Relaxed surfaces of Th2C3 (I-43d)

Miller indices refer to the conventional cell with roughly a = 8.6 Å. A slab's termination, or an adsorbate's site, needn't be the most stable one. Unless it was free, the lattice is the bulk crystal's, which may come from another functional.

A (310) slab (48 C and 32 Th atoms), relaxed in r2SCAN with the first 34 atoms held:
80
Lattice="8.5686 0 0 -4.2843 13.5482 0 0 0 26.1116" pbc="T T F"
C 4.284 4.411 11.313
Th 0.403 10.328 11.452
C -2.142 10.723 11.544
Th 1.739 4.32 11.707
Th 3.881 11.094 11.707
C 4.284 5.75 11.759
C 0.366 12.871 11.874
C 1.776 12.871 11.874
Th 8.165 1.1 12.042
C 0 6.444 11.99
Th 6.023 7.874 12.042
C 2.142 1.47 12.205
Th 4.688 1.865 12.297
C 0 7.782 12.436
Th 2.546 7.619 12.807
C -2.142 10.277 12.882
C -0.366 3.387 13.229
C 6.792 3.387 13.229
C 2.142 10.046 13.576
Th -1.739 12.704 13.652
C 4.284 12.54 14.022
Th 4.688 4.909 14.162
C 2.142 5.304 14.254
Th -0.403 5.674 14.417
Th 1.739 12.449 14.417
C 0 0.33 14.468
C 4.65 7.452 14.584
C 6.061 7.452 14.584
C 4.284 1.024 14.7
Th 1.739 2.454 14.751
Th -0.403 9.229 14.751
C 2.142 9.599 14.915
Th 4.688 9.994 15.006
C 4.284 2.363 15.146
C 2.582 1.132 7.85
C 3.724 0.612 8.091
Th 2.553 10.037 8.436
Th 0.396 2.14 8.76
C 6.445 2.437 8.829
C 0.095 9.704 8.85
C 0.296 11.074 8.945
C 1.781 4.434 8.964
C -2.192 7.651 9.039
Th 3.942 3.018 9.105
Th -2.401 9.966 9.109
C 4.079 11.96 9.174
C 0.52 4.602 9.39
Th 1.655 13.222 9.352
C 6.407 6.391 9.473
Th 3.947 6.577 9.455
Th 0.291 7.281 9.607
C 4.256 13.188 9.815
C 6.4 2.112 10.148
Th -1.759 13.113 10.199
C 2.497 8.702 10.424
C 3.957 8.796 10.55
C 2.114 1.932 10.824
Th 6.916 4.51 10.892
Th 6.902 2.282 15.566
C 2.182 4.823 15.644
C -0.318 11.516 15.906
C -1.769 11.629 16.041
C 6.326 4.675 16.244
Th 2.515 7.211 16.236
C -0.01 7.073 16.68
Th -3.919 13.077 16.867
Th 3.853 0.263 17.023
C 6.378 0.361 16.991
Th 5.993 7.081 17.029
C 0.431 2.141 17.053
C 1.755 1.844 17.314
Th 3.996 3.81 17.263
C -0.19 8.326 17.29
Th 1.892 10.314 17.368
C 2.119 12.655 17.356
C 4.509 9.194 17.538
C 6.415 4.421 17.646
Th 0.25 4.513 17.648
C 4.368 10.579 17.624
Th -1.748 10.245 18.004

A (111) slab (60 C and 40 Th atoms), relaxed in r2SCAN with the first 40 atoms held:
100
Lattice="12.1179 0 0 6.0589 10.4944 0 0 0 28.9194" pbc="T T F"
Th 6.059 3.498 12.452
C 9.347 0.149 12.779
C 1.515 2.325 12.779
Th 14.577 4.918 12.757
Th 9.088 5.906 12.757
C 7.315 8.02 12.779
Th 12.688 10.165 12.757
C 11.859 5.098 13.201
C 13.891 7.721 13.201
C 10.603 8.169 13.201
Th 0 0 13.689
Th 3.6 1.42 13.994
Th 9.088 2.408 13.994
C 10.862 4.522 14.016
Th 5.488 6.667 13.994
C 14.889 7.146 14.016
C 10.603 9.321 14.016
C 6.318 1.6 14.438
C 4.286 4.223 14.438
C 7.574 4.671 14.438
Th 12.118 6.996 14.926
Th 12.688 3.169 15.231
Th 8.518 8.416 15.231
Th 15.147 9.404 15.231
C 7.315 1.024 15.252
C 3.288 3.647 15.252
C 7.574 5.823 15.252
C 1.773 0.725 15.675
C 10.603 1.173 15.675
C 5.8 8.596 15.675
Th 6.059 3.498 16.162
C 2.771 0.149 16.489
C 10.603 2.325 16.489
Th 9.659 4.918 16.467
Th 15.147 5.906 16.467
C 4.803 8.02 16.489
Th 11.547 10.165 16.467
C 12.377 5.098 16.912
C 10.345 7.721 16.912
C 13.633 8.169 16.912
Th 12.667 3.094 7.949
Th 8.464 8.472 7.949
Th 15.223 9.423 7.949
C 10.226 0.96 8.483
C 1.777 1.159 8.483
C 6.174 8.376 8.483
C 2.705 0.225 8.92
C 10.571 2.23 8.92
C 4.901 8.039 8.92
Th 9.747 4.833 9.193
Th 15.177 6.025 9.193
Th 11.43 10.131 9.193
C 12.094 4.872 9.58
C 13.97 8.037 9.58
C 10.29 8.079 9.58
Th 0 0 9.941
C 13.376 4.432 10.07
C 9.267 7.189 10.07
C 13.71 9.369 10.07
Th 8.451 1.449 10.34
Th 3.089 2.451 10.34
Th 6.637 6.594 10.34
C 5.961 1.452 10.87
C 7.88 4.437 10.87
C 4.335 4.606 10.87
Th 12.118 6.996 11.084
C 4.798 0.854 11.431
C 8.979 3.728 11.431
C 4.4 5.912 11.431
Th 11.535 3.134 11.569
Th 15.754 8.422 11.569
Th 9.065 9.432 11.569
C 10.342 0.762 11.96
C 1.548 1.157 11.96
C 6.287 8.576 11.96
Th 0 0 17.396
C 13.32 4.278 17.551
C 9.163 7.314 17.551
C 13.87 9.396 17.551
Th 8.485 1.258 17.775
Th 2.906 2.517 17.775
Th 6.786 6.719 17.775
C 5.78 1.718 17.998
C 7.74 4.147 17.998
C 4.657 4.63 17.998
Th 12.118 6.996 18.429
C 5.17 0.944 18.924
Th 11.361 3.312 18.876
C 8.715 4.005 18.924
C 4.292 5.545 18.924
Th 15.687 8.183 18.876
Th 9.305 9.494 18.876
C 10.021 0.012 19.423
C 1.059 1.81 19.423
C 7.097 8.672 19.423
Th 6.059 3.498 19.63
C 2.033 0.914 19.654
C 10.31 1.303 19.654
C 5.834 8.277 19.654
Th 0 0 20.806
